Relaxed crystal structures

Rb3BP2 (Immm), relaxed in r2SCAN+rVV10:
{"group": "Immm", "cell": {"a": 5.37, "b": 7.856, "c": 9.18}, "sites": [["Rb", "2a", 0, 0, 0], ["Rb", "4j", 0.5, 0, 0.3005], ["B", "2c", 0.5, 0.5, 0], ["P", "4h", 0, 0.2253, 0.5]]}

RbCa4P3 (R-3m), relaxed in r2SCAN+rVV10:
{"group": "R-3m", "cell": {"a": 4.788, "c": 37.512}, "sites": [["P", "3a", 0, 0, 0], ["Rb", "3b", 0, 0, 0.5], ["P", "6c", 0, 0, 0.2301], ["Ca", "6c", 0, 0, 0.3029], ["Ca", "6c", 0, 0, 0.0926]]}

Rb3BP2 (C2/c), relaxed in r2SCAN+rVV10:
{"group": "C2/c", "cell": {"a": 9.482, "b": 9.147, "c": 9.404, "beta": 110.77}, "sites": [["Rb", "4e", 0, 0.6544, 0.25], ["Rb", "8f", 0.207, 0.0506, 0.4837], ["B", "4e", 0, 0.2828, 0.25], ["P", "8f", 0.1221, 0.2798, 0.1448]]}

RbLiP (I4/mmm), relaxed in r2SCAN+rVV10:
{"group": "I4/mmm", "cell": {"a": 4.599, "c": 14.224}, "sites": [["Li", "4c", 0, 0.5, 0], ["P", "4e", 0, 0, 0.0827], ["Rb", "4e", 0, 0, 0.3166]]}

Rb3BP2 (P42/mnm), relaxed in r2SCAN+rVV10:
{"group": "P4_2/mnm", "cell": {"a": 7.559, "c": 7.271}, "sites": [["B", "2a", 0, 0, 0], ["Rb", "2b", 0, 0, 0.5], ["Rb", "4d", 0, 0.5, 0.25], ["P", "4f", 0.1666, 0.1666, 0]]}

RbBaP (Pnma), relaxed in r2SCAN+rVV10:
{"group": "Pnma", "cell": {"a": 8.585, "b": 5.378, "c": 9.348}, "sites": [["Rb", "4c", 0.0113, 0.25, 0.1787], ["Ba", "4c", 0.1598, 0.25, 0.5882], ["P", "4c", 0.7873, 0.25, 0.5928]]}

Rb3LuP2 (Ibam), relaxed in r2SCAN+rVV10:
{"group": "Ibam", "cell": {"a": 8.029, "b": 15.173, "c": 6.994}, "sites": [["Lu", "4a", 0, 0, 0.25], ["Rb", "4b", 0.5, 0, 0.25], ["Rb", "8j", 0.2806, 0.3118, 0], ["P", "8j", 0.1828, 0.094, 0]]}
